Relaxed point defects in AlMn3V4 (Im-3m)

Each is one defect in a periodic cell, named by the atoms that it adds and removes. Nearby atoms may have rearranged, and its site needn't be the most stable one. Unless it was free, the lattice is the bulk crystal's, which may come from another functional.

One V vacancy (Al8Mn24V31, net moment 3.7 μB), relaxed in r2SCAN:
63
Lattice="6.0379 6.0379 -6.0379 6.0379 6.0379 6.0379 6.0379 -6.0379 6.0379" pbc="T T T"
V 4.528 4.529 -4.527
V 7.542 4.552 -4.532
Al 7.585 7.586 -4.489
Al 3.017 3.018 -3.013
Mn 6.043 3.023 -3.016
Al 9.055 3.024 -3.019
Mn 9.067 5.908 -3.007
Mn 6.042 6.043 -2.972
V 7.654 7.654 -1.62
V 10.459 10.459 -1.615
V 1.504 1.505 -1.485
V 4.536 1.517 -1.508
V 7.543 1.511 -1.495
V 10.566 1.51 -1.508
V 4.539 4.54 -1.504
V 7.555 4.529 -1.5
V 10.577 4.533 -1.497
V 10.551 7.572 -1.523
Mn 3.029 3.03 -0.129
Mn 3.064 0.005 0.006
Al 6 0.039 0.04
Mn 6.027 3.024 0.02
Mn 9.061 3.021 0.007
Mn 12.08 3.064 0.006
Al 12.114 6.001 0.04
Al 6.076 6.077 -0.036
Mn 9.061 6.056 -0.009
Mn 12.063 9.061 -0.011
Al 12.038 12.038 -0.036
Mn 9.055 9.055 0.116
V 4.536 -1.509 1.518
V 7.543 -1.496 1.512
V 7.545 1.515 1.516
V 10.589 1.505 1.506
V 4.513 4.514 1.535
V 7.548 4.542 1.507
V 10.566 4.537 1.518
V 10.579 7.544 1.512
V 13.59 7.546 1.516
V 7.552 7.552 1.509
V 4.416 1.616 1.618
V 13.692 4.416 1.618
Mn 6.043 -3.017 3.025
Mn 6.027 0.018 3.025
Mn 9.061 0.006 3.022
Mn 6.152 3.017 3.019
Al 9.061 3.018 3.019
Mn 11.945 3.03 3.031
Mn 6.025 6.026 3.025
Mn 9.058 6.044 3.025
Mn 12.094 6.028 3.025
Mn 15.093 6.152 3.019
V 7.555 -1.501 4.53
V 7.548 1.506 4.543
V 10.566 1.517 4.538
V 7.547 4.529 4.53
V 10.57 4.54 4.541
V 13.609 4.514 4.515
Mn 9.058 3.023 6.045
Mn 12.094 3.024 6.029
Mn 15.099 6.026 6.027
Mn 9.061 -0.01 6.057
V 10.579 1.511 7.545

One Mn vacancy (Al8Mn23V32, net moment 8.5 μB), relaxed in r2SCAN:
63
Lattice="6.0379 6.0379 -6.0379 6.0379 6.0379 6.0379 6.0379 -6.0379 6.0379" pbc="T T T"
V 7.55 4.541 -4.524
Al 3.019 3.019 -3.019
Mn 6.038 3.019 -3.019
Mn 6.038 5.962 -3.019
Mn 9.049 6.043 -3.019
V 10.564 1.514 -1.497
V 7.55 4.541 -1.514
V 10.564 4.524 -1.497
V 10.564 7.525 -1.487
Mn 3.019 0 0
Mn 9.057 0 0
Al 12.076 0.025 0.025
Mn 6.038 3.019 -0.017
Mn 9.065 3.019 0.005
Mn 9.057 6.038 0
Al 12.076 6.013 0.025
Mn 12.076 9.057 0.017
V 10.564 -1.497 1.514
V 4.526 1.487 1.487
V 7.549 1.487 1.487
V 7.549 4.55 1.487
V 10.564 7.535 1.514
V 13.588 7.535 1.514
V 10.632 1.589 1.589
V 13.519 1.589 1.589
V 10.632 4.449 1.589
V 13.519 4.449 1.589
Al 3.019 -3.019 3.019
Mn 6.038 -3.019 3.019
Mn 6.038 -0.017 3.019
Mn 9.065 0.005 3.019
Al 3.113 3.019 3.019
Mn 6.038 3.019 3.019
Al 8.963 3.019 3.019
Mn 9.065 6.033 3.019
Mn 15.087 6.033 3.019
Mn 12.076 6.114 3.019
V 10.632 1.589 4.449
V 13.519 1.589 4.449
V 10.632 4.449 4.449
V 13.519 4.449 4.449
V 7.55 -4.524 4.541
V 7.55 -1.514 4.541
V 10.564 -1.497 4.524
V 10.564 7.535 4.524
V 13.588 7.535 4.524
V 7.549 1.487 4.55
V 7.549 4.55 4.55
V 16.602 4.55 4.55
Mn 6.038 -3.019 5.962
Mn 9.049 -3.019 6.043
Mn 9.057 0 6.038
Al 12.076 0.025 6.013
Mn 9.065 3.019 6.033
Mn 15.087 3.019 6.033
Al 12.076 6.013 6.013
Mn 12.076 3.019 6.114
V 10.564 -1.487 7.525
V 10.564 1.514 7.535
V 13.588 1.514 7.535
V 10.564 4.524 7.535
V 13.588 4.524 7.535
Mn 12.076 0.017 9.057

One Al vacancy (Al7Mn24V32, net moment 5.7 μB), relaxed in r2SCAN:
63
Lattice="6.0379 6.0379 -6.0379 6.0379 6.0379 6.0379 6.0379 -6.0379 6.0379" pbc="T T T"
V 4.595 4.595 -4.595
Al 3.019 3.019 -3.019
Mn 6.038 3.034 -3.034
Mn 6.038 6.038 -2.904
V 4.525 1.513 -1.513
V 7.55 1.513 -1.513
V 4.525 4.525 -1.513
V 7.551 4.525 -1.513
V 7.551 7.551 -1.513
V 1.443 1.443 -1.443
Mn 3.134 0 0
Al 6.038 0 0
Mn 8.942 0 0
Mn 3.004 3.004 0
Mn 6.038 3.019 0
Mn 9.072 3.004 0
Al 6.038 6.038 0
Mn 9.057 6.038 0
Mn 9.072 9.072 0
V 1.443 -1.443 1.443
V 1.443 1.443 1.443
V 10.633 1.443 1.443
V 4.525 -1.513 1.513
V 7.55 -1.513 1.513
V 4.525 1.513 1.513
V 7.55 1.513 1.513
V 4.525 4.525 1.513
V 7.551 4.525 1.513
V 10.563 4.525 1.513
V 7.551 7.551 1.513
V 10.563 7.55 1.513
Mn 6.038 6.038 2.904
Al 3.019 -3.019 3.019
Mn 6.038 -3.034 3.034
Mn 3.004 0 3.004
Mn 6.038 0 3.019
Mn 9.072 0 3.004
Al 3.019 3.019 3.019
Mn 6.038 3.034 3.034
Al 9.057 3.019 3.019
Mn 12.076 3.004 3.004
Mn 9.042 6.038 3.034
Mn 12.076 6.038 3.019
V 4.525 -1.513 4.525
V 7.551 -1.513 4.525
V 4.525 1.513 4.525
V 7.551 1.513 4.525
V 10.563 1.513 4.525
V 10.563 4.525 4.525
V 13.588 4.525 4.525
V 4.595 -4.595 4.595
V 4.595 4.595 4.595
V 7.481 4.595 4.595
Mn 6.038 -2.904 6.038
Al 6.038 0 6.038
Mn 9.057 0 6.038
Mn 6.038 2.904 6.038
Mn 9.042 3.034 6.038
Mn 12.076 3.019 6.038
V 7.551 -1.513 7.551
V 7.551 1.513 7.551
V 10.563 1.513 7.55
Mn 9.072 0 9.072
